Relaxed structures: amorphous Zr64Al23Hf13 oxynitride with 14% N

A learned potential made each cell by melting and quenching, and DFT then relaxed it at 0 K.

A cell of the glass, with its volume free (Al9Hf5N9O56Zr23), relaxed in r2SCAN+rVV10:
102
Lattice="10.7556 0 0 0 10.7556 0 0 0 10.7556" pbc="T T T"
O 6.343 1.206 -0.001
O 7.483 8.346 0.155
O 1.961 3.462 0.51
Zr 0.224 6.418 0.539
Zr 3.344 8.023 0.459
O 4.827 9.384 0.648
O 5.164 6.954 0.665
Zr 7.238 2.842 0.764
Zr 3.832 2.911 0.796
Hf 0.785 10.002 0.888
Al 5.124 0.282 1.024
Zr 0.212 2.469 0.996
O 5.547 4.106 0.963
O 9.089 6.543 1.05
O 1.194 8.01 1.355
O 9.031 2.324 1.482
O 9.701 9.903 1.636
O 1.394 1.007 1.799
Zr 6.372 8.435 1.9
O 4.179 1.306 2.117
O 6.941 6.272 2.074
O 3.093 6.652 2.075
O 2.6 9.607 2.176
Zr 4.867 5.653 2.305
O 6.325 10.447 2.327
O 0.364 5.724 2.485
O 3.466 3.984 2.649
O 6.845 2.441 2.668
O 0.197 3.066 2.968
Zr 9.126 6.356 3.146
O 5.147 7.797 3.431
Zr 1.893 7.877 3.373
Hf 2.445 0.376 3.538
Hf 1.656 4.466 3.475
O 8.459 4.578 3.558
O 7.923 8.124 3.583
Zr 9.391 9.762 3.556
Zr 8.857 2.685 3.717
O 10.649 8.073 3.733
Zr 6.232 0.966 3.95
O 8.284 0.639 4.06
O 0.421 10.696 4.087
O 5.495 5.391 4.178
O 2.13 6.225 4.559
O 4.252 0.875 4.722
N 2.619 9.383 4.778
Zr 6.131 7.184 5.119
N 6.819 2.656 5.172
O 9.945 6.112 5.242
Al 5.713 4.072 5.263
N 1.313 3.878 5.36
O 6.2 9.863 5.384
O 1.968 1.36 5.562
O 9.502 2.521 5.751
O 9.439 9.435 5.801
Al 3.581 1.951 6.052
O 4.275 3.544 6.138
Al 9.59 7.607 6.094
Zr 4.149 9.78 6.107
Zr 0.827 9.868 6.061
Zr 1.108 5.676 6.278
O 6.255 5.277 6.47
O 4.778 7.784 6.519
N 7.754 7.557 6.552
Hf 0.549 2.535 6.708
Zr 7.804 2.799 6.949
Zr 7.614 9.686 6.899
N 0.485 7.803 6.962
N 4.091 0.81 7.407
O 7.312 0.879 7.463
O 2.499 9.562 7.45
N 0.423 0.454 7.585
O 2.824 5.381 7.596
O 8.398 4.607 7.72
Al 7.489 6.127 7.724
O 0.226 4.405 7.842
Hf 4.742 4.674 8.007
O 5.916 9.494 8.208
O 1.996 2.528 8.257
O 6.008 2.966 8.277
Al 5.166 7.849 8.341
O 9.313 2.329 8.642
Zr 2.385 0.553 8.693
Zr 5.647 0.997 8.709
Zr 1.53 8.074 8.737
N 5.946 6.242 8.823
O 8.799 9.929 8.777
Al 9.874 0.632 8.86
Al 9.431 4.11 9.079
O 8.547 6.821 9.123
O 3.666 7.942 9.182
Zr 1.844 4.439 9.299
O 3.867 4.015 9.683
Al 8.859 8.457 9.788
N 1.766 6.404 9.937
O 10.598 8.365 10.082
O 2.101 9.691 10.089
O 3.921 1.144 10.18
O 0.098 0.817 10.35
O 8.007 4.321 10.332
O 10.633 4.308 10.404
Zr 7.148 6.207 10.696

A cell of the glass, with its volume free (Al7Hf5N9O53Zr23), relaxed in r2SCAN+rVV10:
97
Lattice="10.4504 0 0 0 10.4504 0 0 0 10.4504" pbc="T T T"
Zr 9.402 4.138 0.192
O 4.41 9.307 0.16
Zr 2.128 2.716 0.395
O 2.659 5.603 0.494
O 8.289 5.849 0.6
O 0.143 6.909 0.619
O 7.938 0.959 0.7
Zr 6.188 10.105 0.832
Zr 6.168 3.565 0.965
O 7.074 8.163 0.955
O 9.52 9.3 0.96
O 1.067 1.043 1.172
N 4.016 3.379 1.434
O 8.241 3.335 1.65
Zr 2.722 9.987 1.653
O 0.197 4.562 1.909
O 4.588 0.322 2.193
O 5.642 5.305 2.167
Al 0.149 6.331 2.26
Zr 7.221 6.638 2.273
Zr 3.451 5.242 2.405
Zr 8.064 1.459 2.698
O 6.172 2.39 2.673
Al 9.758 9.059 2.694
O 6.83 10.175 2.825
O 3.583 8.466 2.864
O 1.728 6.485 3.003
N 9.245 7.312 3.057
O 1.069 9.24 3.099
Hf 4.139 2.184 3.166
O 2.501 0.975 3.309
Al 0.693 3.869 3.438
N 2.484 3.739 3.564
O 10.04 2.53 3.782
Zr 5.202 9.247 3.84
N 9.242 10.423 3.791
O 7.723 5.277 4.034
N 6.464 7.571 3.975
Zr 0.678 0.723 4.325
O 3.978 5.872 4.311
Zr 2.207 7.902 4.404
O 0.065 4.889 4.728
O 7.693 1.906 4.899
O 4.763 3.284 4.866
O 4.755 0.638 5.022
Zr 5.834 5.512 4.956
Hf 8.458 7.301 5.002
Zr 8.753 3.834 5.182
O 3.989 8.407 5.354
Al 8.482 0.324 5.602
Zr 2.93 4.217 5.614
O 1.973 9.869 5.586
O 0.065 7.791 5.739
O 2.202 2.075 5.916
O 2.209 6.338 5.947
Al 3.23 0.63 6.02
O 8.033 9.027 6.012
Zr 5.97 2.089 6.12
N 10.167 0.688 6.249
O 6.896 4.031 6.194
O 8.731 5.841 6.381
N 6.149 6.793 6.613
O 4.51 4.991 6.822
Zr 0.299 5.733 6.76
O 7.226 0.677 7.033
O 9.551 3.496 6.951
Zr 3.973 7.099 6.974
O 1.563 4.169 7.135
Hf 0.441 9.373 7.089
O 4.036 0.9 7.607
Zr 0.588 2.315 7.638
Zr 6.803 8.644 7.677
O 2.129 8.332 7.866
O 4.821 8.766 7.918
O 5.837 2.71 8.022
Zr 6.641 5.132 8.003
O 1.369 0.369 8.355
O 0.109 6.315 8.647
O 7.524 7.02 8.727
O 3.361 6.425 8.789
O 9.777 8.926 8.753
O 9.426 1.282 8.855
Hf 7.479 1.483 9.01
Al 4.417 2.037 9.009
Zr 3.262 9.756 8.999
O 3.321 3.405 9.171
O 7.032 9.864 9.318
O 7.788 3.595 9.462
N 0.55 3.181 9.704
O 5.538 4.949 9.745
Al 3.794 5.004 9.671
Hf 1.639 7.128 9.718
Zr 0.073 0.072 10.137
O 3.202 1.109 10.144
Zr 8.811 7.697 10.198
O 5.729 1.713 10.257
N 1.787 9.074 10.431

A cell of the glass, with its volume free (Al9Hf4N9O56Zr24), relaxed in r2SCAN+rVV10:
102
Lattice="10.8151 0 0 0 10.8151 0 0 0 10.8151" pbc="T T T"
O 5.008 7.45 0.143
O 7.524 6.728 0.325
O 2.31 6.517 0.361
N 10.139 7.168 0.422
O 5.156 10.131 0.389
O 7.662 9.453 0.475
O 5.55 2.505 0.591
O 2.862 3.781 0.665
Hf 9.233 5.369 0.666
Al 1.057 3.303 0.788
Zr 1.057 8.176 0.799
Zr 6.785 0.595 0.919
O 8.776 1.222 0.986
Zr 10.788 0.588 1.126
O 7.664 3.955 1.19
O 5.056 5.167 1.213
Zr 3.32 10.443 1.181
Al 3.31 5.425 1.315
Zr 6.156 8.506 1.539
N 10.475 4.021 1.837
O 1.499 1.876 1.867
O 1.316 10.02 1.872
O 3.743 8.679 2.29
Zr 5.895 3.656 2.392
O 4.016 1.001 2.494
Zr 8.975 2.693 2.552
O 9.064 5.991 2.663
O 6.33 10.248 2.659
O 6.876 1.908 2.805
O 2.882 5.883 2.942
O 0.931 7.544 2.896
O 10.154 1.102 3.171
Zr 0.312 5.532 3.302
O 6.777 7.63 3.281
O 4.154 3.439 3.456
Al 3.09 7.59 3.547
Zr 2.492 2.211 3.635
O 6.239 4.944 3.904
O 1.409 3.989 4
Hf 5.407 0.608 4.127
O 8.598 3.738 4.208
Zr 7.947 6.039 4.305
O 4.512 7.051 4.498
Al 5.826 8.186 4.746
Zr 0.206 8.489 4.673
Hf 4.237 5.05 4.833
Al 10.635 0.836 4.91
O 3.516 1.029 4.925
O 9.265 9.323 4.942
N 10.206 6.297 5.011
O 2.323 8.238 5.085
O 0.995 10.33 5.062
N 4.961 9.732 5.157
O 1.081 2.018 5.269
O 2.368 5.662 5.61
O 6.365 1.662 5.661
O 9.221 1.218 5.843
O 7.153 7.606 5.811
Zr 8.18 2.863 6.031
Zr 3.102 10.162 5.99
O 3.427 3.522 6.167
Zr 1.41 3.814 6.183
O 7.991 5.14 6.338
N 5.268 5.341 6.55
O 0.16 8.115 6.796
Zr 8.548 9.064 6.826
O 10.017 3.565 6.983
Zr 9.752 5.964 7.038
Zr 1.962 7.013 6.976
O 7.079 10.203 7.326
O 4.102 0.448 7.609
Zr 6.622 6.413 7.637
Zr 6.055 0.967 7.693
O 2.784 8.792 7.655
O 7.199 2.784 7.832
N 0.751 5.325 7.824
O 1.579 0.32 7.887
Zr 4.198 4.453 7.957
O 1.855 2.896 8.18
N 8.564 7.269 8.203
O 5.558 7.966 8.299
O 9.58 9.716 8.462
Al 2.858 1.387 8.552
N 3.187 6.164 8.633
Zr 0.789 9.538 8.666
Hf 10.79 3.423 8.883
O 4.39 2.635 8.977
N 6.017 4.982 9.25
O 0.926 7.595 9.262
Zr 3.897 8.021 9.329
Al 1.54 5.955 9.561
O 6.804 1.15 9.686
O 8.959 4.123 9.693
Zr 7.083 3.255 9.799
Zr 8.925 8.338 10.096
O 2.986 1.115 10.396
O 0.659 4.637 10.358
O 2.501 9.274 10.367
O 0.259 2.078 10.459
Al 3.942 2.549 10.715
O 10.648 9.74 10.652
Al 5.974 5.995 10.754

A cell of the glass, with its volume free (Al9Hf5N9O56Zr23), relaxed in r2SCAN+rVV10:
102
Lattice="10.7206 0 0 0 10.7206 0 0 0 10.7206" pbc="T T T"
O 3.03 2.9 0.024
Zr 10.685 9.256 0.035
O 3.334 8.006 0.051
O 8.626 2.624 0.204
Zr 5.238 6.995 0.156
O 8.891 8.495 0.55
O 10.078 0.519 0.591
O 0.681 3.634 0.634
Al 2.222 4.667 0.726
N 6.079 2.978 0.852
O 9.064 5.052 0.943
Al 4.327 2.768 1.216
Zr 5.988 0.231 1.29
O 6.01 8.91 1.299
O 6.409 5.732 1.589
Zr 8.206 6.815 1.552
N 1.619 6.082 1.789
O 1.502 1.441 1.871
O 3.644 4.289 1.856
Zr 2.482 7.865 1.923
Zr 7.814 3.407 1.954
O 0.838 9.202 1.988
Al 9.27 0.813 2.115
Al 0.532 2.861 2.227
O 4.402 7.046 2.312
O 4.353 1.419 2.386
O 7.569 1.184 2.465
O 9.673 2.413 2.685
O 9.833 7.187 2.827
O 3.621 9.463 2.855
Hf 5.012 5.211 3.05
Zr 2.549 0.382 3.221
O 7.435 7.788 3.24
O 9.538 10.272 3.297
O 1.132 3.903 3.42
O 8.407 4.761 3.463
Zr 0.512 5.883 3.497
Al 10.487 8.727 3.511
Zr 5.466 8.49 3.601
O 5.905 10.555 3.636
O 6.015 3.493 3.749
O 1.317 7.759 4.081
Zr 5.211 1.651 4.387
O 3.499 5.299 4.45
O 5.991 6.141 4.592
Zr 7.904 10.49 4.631
N 3.106 1.845 4.652
Al 7.913 7.508 4.968
O 1.92 10.237 4.986
O 9.425 8.574 5.1
Zr 2.29 3.697 5.184
Zr 7.565 4.229 5.213
O 4.218 8.067 5.295
O 7.075 1.782 5.417
N 6.759 8.939 5.4
O 0.762 5.338 5.545
O 8.31 6.086 5.971
Zr 2.311 8.427 5.995
Zr 4.556 5.777 6.201
O 8.901 0.14 6.313
O 4.81 0.863 6.309
O 9.103 3.459 6.323
N 0.951 2.702 6.452
Zr 2.52 0.879 6.634
Al 10.613 4.291 6.618
O 6.286 4.559 6.755
N 3.53 4.074 6.853
Zr 5.387 8.989 7.033
O 0.627 7.904 7.08
O 0.637 0.02 7.223
O 2.931 6.774 7.225
Hf 9.786 9.173 7.163
Zr 10.092 1.621 7.262
O 5.731 7.008 7.392
Zr 6.487 1.527 7.464
N 3.339 9.645 7.486
Zr 7.469 6.148 7.93
N 8.327 8.011 7.987
O 6.537 10.351 8.043
O 10.514 5.088 8.243
O 8.216 1.737 8.386
Hf 1.329 6.452 8.435
O 2.713 1.714 8.557
O 5.53 2.743 8.788
Zr 3.653 3.631 8.77
O 9.479 10.105 9.115
N 10.562 2.215 9.222
O 7.836 4.536 9.222
O 5.354 8.589 9.344
Zr 7.518 9.021 9.63
Hf 3.586 9.696 9.595
O 2.317 5.136 9.676
O 5.077 5.152 9.814
O 0.693 7.644 9.837
Al 8.934 1.096 9.942
Al 6.345 3.836 9.964
Hf 9.722 4.021 10
O 7.167 7.003 10.204
O 1.711 10.308 10.183
Zr 1.442 1.604 10.297
O 7.463 0.181 10.613
O 4.494 0.352 10.634

A cell of the glass, with its volume free (Al7Hf5N9O53Zr23), relaxed in r2SCAN+rVV10:
97
Lattice="10.5676 0 0 0 10.5676 0 0 0 10.5676" pbc="T T T"
O 8.501 1.672 0.105
O 5.059 4.004 0.245
Zr 0.959 9.277 0.219
O 7.709 4.335 0.252
Zr 4.507 7.597 0.399
N 3.036 9.285 0.629
Zr 2.108 1.936 0.91
N 0.43 3.819 0.905
N 3.18 6.2 0.994
Al 4.575 0.29 1.073
O 7.697 9.892 1.107
O 8.757 7.511 1.257
O 0.607 0.456 1.436
O 6.082 7.219 1.527
Zr 6.333 3.763 1.736
N 5.895 1.685 1.854
O 2.796 3.593 1.866
Zr 7.937 1.098 1.988
O 0.729 8.602 2.207
Al 3.684 5.08 2.348
N 3.239 0.95 2.472
O 4.994 9.612 2.459
Al 1.189 4.117 2.642
Zr 7.043 8.461 2.643
O 8.025 3.156 2.821
Zr 9.954 6.995 2.781
Zr 2.795 9.409 2.779
Al 10.501 10.194 2.993
O 5.287 4.845 3.067
O 10.272 5.018 3.151
O 9.426 1.04 3.505
O 2.326 5.249 3.52
O 7.031 10.504 3.593
O 9.24 9.055 3.69
Hf 5.182 0.932 3.771
O 0.906 2.775 3.815
O 8.152 6.848 3.78
O 3.058 7.767 4.032
O 1.313 10.293 4.068
Hf 9.456 3.304 4.175
O 5.836 7.643 4.286
Zr 2.17 1.413 4.689
O 3.967 2.458 4.669
O 0.282 7.171 4.679
O 3.822 10.302 4.806
Zr 6.812 5.937 5.097
Zr 1.977 6.163 5.228
Zr 8.231 0.348 5.253
O 8.676 4.731 5.368
Zr 4.355 8.441 5.434
O 6.38 1.315 5.571
Hf 9.349 8.118 5.673
O 8.836 2.234 5.764
Al 4.434 3.685 5.812
O 6.168 4.024 5.751
O 3.803 5.308 5.917
O 7.499 9.142 5.953
O 10.003 9.942 6.209
O 0.833 4.656 6.294
O 8.064 6.748 6.512
O 1.414 1.623 6.577
O 2.809 7.574 6.561
O 5.631 7.104 6.713
Zr 7.109 2.573 7.123
Zr 9.453 5.273 7.234
O 10.445 7.261 7.287
Al 6.577 8.538 7.335
O 5.01 9.526 7.298
O 3.685 3.124 7.366
O 8.367 0.8 7.763
Zr 1.569 3.328 7.802
Hf 10.379 0.327 7.996
Zr 4.406 6.065 7.956
O 8.518 3.627 8.103
O 5.873 4.328 8.28
Hf 1.6 7.616 8.276
O 2.443 5.69 8.437
O 1.73 9.678 8.586
O 6.09 1.593 8.68
O 0.186 4.602 8.842
N 7.442 8.687 8.869
O 0.318 2.035 8.983
O 8.418 5.997 8.969
O 3.688 7.857 8.967
Zr 3.874 9.983 8.982
Zr 4.537 2.848 9.301
Al 6.901 5.196 9.49
Zr 7.475 0.005 9.572
O 5.633 6.434 9.562
N 9.799 9.772 9.582
O 2.524 3.456 9.688
Zr 8.983 7.764 9.814
Zr 9.512 3.371 10.09
N 0.68 7.253 10.107
N 3.587 1.174 10.174
O 5.457 9.9 10.282
Zr 1.68 5.264 10.44

A cell of the glass, with its volume free (Al9Hf4N9O56Zr24), relaxed in r2SCAN+rVV10:
102
Lattice="10.8454 0 0 0 10.8454 0 0 0 10.8454" pbc="T T T"
O 4.022 7.094 0.057
O 1.312 7.598 0.146
O 6.707 7.618 0.304
O 1.376 2.215 0.356
O 4.86 4.375 0.366
O 10.449 4.874 0.355
N 6.665 1.84 0.52
O 2.407 4.829 0.551
Hf 0.08 9.457 0.91
Zr 2.627 0.708 1.038
N 9.363 7.839 0.973
O 7.648 4.87 1.074
O 3.341 9.505 1.191
N 9.219 2.491 1.474
Zr 5.951 6.013 1.515
Hf 0.074 6.561 1.505
N 9.36 10.621 1.519
Zr 7.813 9.081 1.793
O 6.139 10.238 2.104
Zr 7.35 3.099 2.175
Al 2.991 4.905 2.295
O 1.098 0.547 2.464
O 4.165 6.272 2.609
Zr 2.779 8.058 2.572
N 0.845 8.407 2.56
O 3.672 0.8 2.806
O 1.659 5.934 2.775
Zr 10.011 1.292 2.858
O 5.951 4.393 2.991
N 6.691 7.284 2.972
O 3.217 3.501 3.34
O 10.054 6.027 3.262
Zr 5.245 0.016 3.747
O 6.264 1.918 3.697
O 8.734 8.86 3.884
O 4.29 9.051 4.035
Zr 8.395 6.906 4.065
O 8.55 0.682 4.215
Zr 2.148 1.321 4.184
O 8.482 3.344 4.191
O 0.336 2.326 4.261
Hf 4.856 3.442 4.532
Zr 5.221 7.21 4.546
Zr 0.784 6.49 4.721
O 2.763 7.308 4.684
Al 7.591 2.009 5.016
O 1.999 10.458 5.048
Al 8.386 10.048 5.137
O 4.028 1.536 5.167
O 4.925 5.372 5.194
O 6.614 10.107 5.467
Zr 10.109 3.725 5.606
O 9.52 6.033 5.621
O 7.106 7.098 5.668
N 1.06 4.798 5.793
O 0.73 8.114 5.982
O 6.214 2.532 6.117
Zr 2.756 8.892 6.066
O 8.595 1.918 6.534
O 3.831 3.666 6.539
O 4.593 7.661 6.633
O 9.374 10.207 6.57
O 0.273 2.423 6.89
O 4.116 10.362 6.866
Al 9.975 0.978 7.206
Hf 8.252 6.171 7.243
Zr 4.542 1.614 7.282
O 9.031 4.291 7.307
O 6.617 4.928 7.301
Zr 4.673 5.496 7.299
Zr 1.891 3.783 7.401
Zr 5.868 9.525 7.375
O 0.68 0.049 7.612
Zr 0.022 9.006 7.693
O 9.284 7.781 7.803
Zr 7.416 3.121 7.878
O 2.712 1.874 8.089
O 2.111 8.579 8.1
N 6.127 0.459 8.435
O 6.803 8.046 8.513
O 2.967 5.174 8.572
O 5.42 3.045 8.744
O 9.793 1.17 9.052
O 0.847 3.527 9.135
Zr 1.048 1.332 9.188
O 5.223 6.009 9.163
O 8.498 5.994 9.419
O 4.727 9.184 9.492
O 8.268 3.212 9.712
O 10.239 9.157 9.691
Al 5.534 7.601 9.805
Zr 8.548 8.035 9.797
Zr 2.684 8.716 10.071
Al 3.742 5.434 10.204
N 1.571 10.491 10.42
Zr 5.738 10.833 10.422
Al 5.307 2.826 10.503
Al 8.778 4.674 10.55
O 7.604 9.991 10.592
O 4.174 1.411 10.687
Zr 8.619 1.223 10.798
Al 1.028 3.892 10.81
